Relaxed structures: Pnma PdSi(011) on I4/mmm Ba2SnO4(001)

3 cells of PdSi(011) on 7 of Ba2SnO4(001), with [1-11] along [2-10]; the film is strained by +3.4% and −1.6% in the plane and −0.8% along its normal. The learned potential PET-MAD placed the film on the substrate, for up to three pairs of terminations. DFT then relaxed up to 6 Å on each side of the interface, with the rest of the substrate held and the rest of the film rigid, and the same atoms of each slab alone.

The interface (42 Ba, 84 O, 48 Pd, 48 Si and 21 Sn atoms), relaxed in r2SCAN+rVV10:
243
Lattice="4.1438 8.2876 0 -12.4314 4.1438 0 0 0 43.2" pbc="T T F"
O -0.004 0.004 6.581
O -8.292 4.147 6.581
O -4.148 4.147 6.581
O -0.004 4.147 6.581
O -8.292 8.291 6.581
O -4.148 8.291 6.581
O -0.004 8.291 6.581
Ba -6.215 2.072 6.679
Ba -2.071 2.072 6.679
Ba -10.359 6.216 6.679
Ba -6.215 6.216 6.679
Ba -2.071 6.216 6.679
Ba 2.072 6.216 6.679
Ba -6.215 10.36 6.679
Sn -0.004 0.001 8.621
O -4.146 2.074 8.624
O -0.002 2.074 8.624
O -10.362 4.144 8.623
Sn -8.291 4.145 8.621
O -6.219 4.144 8.623
Sn -4.147 4.145 8.621
O -2.075 4.144 8.623
Sn -0.004 4.145 8.621
O 2.069 4.144 8.623
O -8.29 6.217 8.624
O -4.146 6.217 8.624
O -0.002 6.217 8.624
Sn -8.291 8.289 8.621
O -6.219 8.288 8.623
Sn -4.148 8.289 8.621
O -2.075 8.288 8.623
Sn -0.004 8.289 8.621
O 2.069 8.288 8.623
O -8.29 10.361 8.624
O -4.146 10.361 8.624
Ba -2.076 2.071 10.566
Ba -10.364 6.215 10.566
Ba -6.22 6.215 10.566
Ba -2.076 6.215 10.566
Ba 2.067 6.215 10.566
Ba -6.22 10.359 10.566
Ba -2.076 10.359 10.566
O -0.001 0.005 10.69
O -8.288 4.149 10.69
O -4.145 4.149 10.69
O -0.001 4.149 10.69
O -8.288 8.293 10.69
O -4.145 8.293 10.69
O -0.001 8.293 10.69
O -6.216 2.072 13.186
O -2.072 2.072 13.186
O -10.36 6.216 13.186
O -6.216 6.216 13.186
O -2.072 6.216 13.186
O 2.072 6.216 13.186
O -6.216 10.36 13.186
Ba 0 0 13.311
Ba -8.288 4.144 13.311
Ba -4.144 4.144 13.311
Ba 0 4.144 13.311
Ba -8.288 8.288 13.311
Ba -4.144 8.288 13.311
Ba 0 8.288 13.311
Sn -6.216 2.072 15.257
O -4.144 2.072 15.257
Sn -2.072 2.072 15.257
O 0 2.072 15.257
O -10.36 4.144 15.257
O -6.216 4.144 15.257
O -2.072 4.144 15.257
O 2.072 4.144 15.257
Sn -10.36 6.216 15.257
O -8.288 6.216 15.257
Sn -6.216 6.216 15.257
O -4.144 6.216 15.257
Sn -2.072 6.216 15.257
O 0 6.216 15.257
Sn 2.072 6.216 15.257
O -6.216 8.288 15.257
O -2.072 8.288 15.257
O 2.072 8.288 15.257
O -8.288 10.36 15.257
Sn -6.216 10.36 15.257
O -4.144 10.36 15.257
Ba 0 0 17.203
Ba -8.288 4.144 17.203
Ba -4.144 4.144 17.203
Ba 0 4.144 17.203
Ba -8.288 8.288 17.203
Ba -4.144 8.288 17.203
Ba 0 8.288 17.203
O -6.216 2.072 17.328
O -2.072 2.072 17.328
O -10.36 6.216 17.328
O -6.216 6.216 17.328
O -2.072 6.216 17.328
O 2.072 6.216 17.328
O -6.216 10.36 17.328
O -8.01 8.224 19.731
O 4.024 8.223 19.729
O -8.149 3.984 19.785
O -4.022 8.182 19.834
O -4.074 4.138 19.9
O -0.238 4.25 19.917
Ba -10.373 6.167 19.912
O -0.128 8.367 19.906
Ba -6.208 10.297 19.904
Ba -2.059 2.123 20.017
Ba -6.197 6.173 19.951
Ba 1.992 6.294 19.966
Ba -2.051 10.332 19.979
Ba -2.025 6.182 20.054
O -10.283 8.279 21.487
O 0.046 1.977 21.739
O -10.339 4.056 21.67
O -8.289 6.156 21.731
O -8.279 10.328 21.744
Sn -8.278 4.081 21.819
Sn -8.275 8.248 21.76
Sn -8.289 12.386 21.782
Sn -4.129 8.223 21.85
O -6.197 4.136 21.959
Sn -4.198 4.134 21.95
Sn 0.082 4.144 22.013
O -6.144 8.246 21.972
Sn -0.022 8.362 21.987
O 2.031 8.373 21.966
O -4.136 10.25 21.981
O -4.272 2.078 22.147
O -0.017 6.381 22.119
O -4.175 6.213 22.167
O -2.131 8.268 22.301
O -2.268 4.104 22.409
Ba -10.273 6.015 23.747
O -8.38 4.147 23.81
O -8.392 8.242 23.752
Ba -6.303 10.344 23.789
O -8.195 12.399 23.796
Ba 2.336 6.201 23.953
Ba -6.535 6.268 24.023
Ba -1.718 1.965 24.063
Ba -6.462 2.172 24.13
Ba -2.079 6.228 24.156
O 0.193 8.576 24.402
O -4.784 4.248 24.647
O -4.33 8.251 24.689
O 0.148 5.37 25.092
Si 0.27 8.739 26.042
Si -4.668 4.315 26.281
Si -4.653 8.095 26.303
Si 0.513 5.603 26.635
Si -6.267 11.255 26.825
Si -10.296 6.6 26.864
Pd -5.339 1.939 27.266
Pd -3.407 6.183 27.319
Pd 2.024 7.473 27.271
Pd -6.751 8.874 27.286
Pd -8.832 4.752 27.38
Pd -6.144 6.109 27.372
Pd 0.006 3.298 27.51
Pd -2.876 3.375 27.519
Pd -4.165 10.308 27.522
Pd -9.853 8.874 27.618
Pd -11.798 4.753 27.686
Pd -0.775 7.424 27.692
Si -1.592 1.457 28.026
Si -6.697 3.836 28.029
Si -8.225 7.108 28.126
Si -8.295 10.695 28.123
Si -1.412 5.148 28.228
Si -2.83 8.477 28.169
Si -4.577 2.916 29.341
Si -5.95 9.852 29.347
Si -10.034 5.221 29.417
Si -4.523 6.584 29.392
Si 1.024 7.995 29.406
Si 0.947 4.284 29.483
Pd -8.604 3.402 30.12
Pd -3.093 4.776 30.122
Pd 2.456 6.167 30.141
Pd -6.59 7.527 30.08
Pd -1.075 8.923 30.123
Pd 0.317 1.996 30.195
Pd -2.555 1.941 30.373
Pd -5.961 4.677 30.369
Pd -0.451 6.066 30.418
Pd -9.426 7.461 30.438
Pd -3.944 8.847 30.379
Pd -7.359 11.58 30.404
Si -6.592 2.406 31.204
Si -1.086 3.774 31.218
Si -8.019 5.64 31.19
Si -2.529 7.037 31.197
Si 2.994 8.412 31.197
Si -7.942 9.306 31.2
Si 1.216 2.719 32.289
Si -9.691 3.631 32.293
Si -4.166 5.013 32.293
Si 1.359 6.394 32.293
Si -5.69 8.244 32.289
Si -0.165 9.626 32.289
Pd -11.779 4.57 33.048
Pd -6.254 5.952 33.048
Pd -0.729 7.333 33.048
Pd -2.795 3.173 33.072
Pd -9.701 8.698 33.072
Pd -4.176 10.079 33.072
Pd -5.658 3.133 33.36
Pd -0.133 4.514 33.36
Pd -9.17 5.882 33.356
Pd -3.645 7.263 33.356
Pd 1.88 8.645 33.356
Pd -7.039 10.04 33.36
Si -0.733 2.19 34.105
Si -7.758 4.042 34.104
Si -2.233 5.424 34.104
Si 3.292 6.805 34.104
Si -7.64 7.715 34.105
Si -2.115 9.096 34.105
Si -3.917 3.548 35.308
Si 1.608 4.929 35.308
Si -10.912 5.389 35.294
Si -5.387 6.77 35.294
Si 0.138 8.151 35.294
Si -5.298 10.454 35.308
Pd -2.447 1.733 35.867
Pd -6.046 4.468 35.877
Pd -0.521 5.849 35.877
Pd -9.353 7.258 35.867
Pd -3.828 8.639 35.867
Pd -7.427 11.375 35.877
Pd 0.116 3.095 36.14
Pd -6.79 8.62 36.14
Pd -1.265 10.002 36.14
Pd -8.846 4.494 36.17
Pd -3.321 5.875 36.17
Pd 2.204 7.256 36.17
Si -0.413 0.787 36.876
Si -7.508 2.611 36.887
Si -1.983 3.992 36.887
Si -7.319 6.312 36.876
Si -1.794 7.693 36.876
Si -8.889 9.517 36.887

The strained slab of Pnma PdSi(011) alone (48 Pd and 48 Si atoms), relaxed in r2SCAN+rVV10:
96
Lattice="4.1438 8.2876 0 -12.4314 4.1438 0 0 0 24" pbc="T T F"
Si -4.87 3.763 6.807
Si 0.655 5.145 6.806
Si -10.237 6.063 6.787
Si -4.712 7.444 6.787
Si 0.813 8.826 6.787
Si -6.252 10.67 6.806
Pd 0.128 2.832 7.621
Pd -8.884 4.211 7.595
Pd -3.359 5.593 7.595
Pd 2.166 6.974 7.595
Pd -6.778 8.357 7.621
Pd -1.253 9.739 7.621
Pd -2.848 2.84 7.844
Pd -11.699 4.23 7.841
Pd -6.174 5.612 7.841
Pd -0.649 6.993 7.841
Pd -9.755 8.365 7.844
Pd -4.23 9.746 7.844
Si -1.393 1.018 8.39
Si -6.811 3.302 8.411
Si -1.286 4.683 8.411
Si -8.3 6.543 8.39
Si -2.775 7.924 8.39
Si -8.193 10.208 8.411
Si -4.543 2.41 9.63
Si 0.982 3.792 9.63
Si -10.005 4.683 9.638
Si -4.479 6.064 9.638
Si 1.046 7.446 9.638
Si -5.925 9.317 9.63
Pd 0.354 1.488 10.378
Pd -8.569 2.868 10.377
Pd -3.044 4.25 10.377
Pd 2.481 5.631 10.377
Pd -6.553 7.013 10.378
Pd -1.028 8.394 10.378
Pd -2.509 1.399 10.653
Pd -5.937 4.152 10.668
Pd -0.412 5.533 10.668
Pd -9.415 6.924 10.653
Pd -3.89 8.305 10.653
Pd -7.318 11.058 10.668
Si -8.013 5.114 11.444
Si -2.488 6.496 11.444
Si 3.037 7.877 11.444
Si -1.026 3.25 11.457
Si -7.932 8.775 11.457
Si -2.407 10.156 11.457
Si -4.131 4.492 12.54
Si 1.394 5.873 12.54
Si -11.179 6.343 12.536
Si -5.654 7.724 12.536
Si -0.129 9.105 12.536
Si -5.512 11.398 12.54
Pd -2.759 2.652 13.318
Pd -11.743 4.05 13.294
Pd -6.218 5.431 13.294
Pd -0.693 6.812 13.294
Pd -9.665 8.177 13.318
Pd -4.14 9.559 13.318
Pd -5.622 2.613 13.606
Pd -0.097 3.994 13.606
Pd -9.134 5.362 13.603
Pd -3.609 6.743 13.603
Pd 1.916 8.124 13.603
Pd -7.003 9.519 13.606
Si -0.698 1.669 14.352
Si -7.722 3.522 14.351
Si -2.197 4.903 14.351
Si -7.604 7.194 14.352
Si -2.079 8.575 14.352
Si -9.104 10.428 14.351
Si -10.876 4.868 15.54
Si -5.351 6.25 15.54
Si 0.174 7.631 15.54
Si -3.881 3.027 15.555
Si 1.644 4.409 15.555
Si -5.262 9.934 15.555
Pd -2.411 1.212 16.113
Pd -6.01 3.948 16.123
Pd -0.485 5.329 16.123
Pd -9.318 6.737 16.113
Pd -3.793 8.118 16.113
Pd -7.391 10.854 16.123
Pd 0.152 2.575 16.386
Pd -8.81 3.973 16.417
Pd -3.285 5.355 16.417
Pd 2.24 6.736 16.417
Pd -6.754 8.1 16.386
Pd -1.229 9.481 16.386
Si -0.377 0.266 17.123
Si -1.948 3.472 17.134
Si -7.284 5.791 17.123
Si -1.759 7.173 17.123
Si -8.854 8.997 17.134
Si -3.329 10.378 17.134
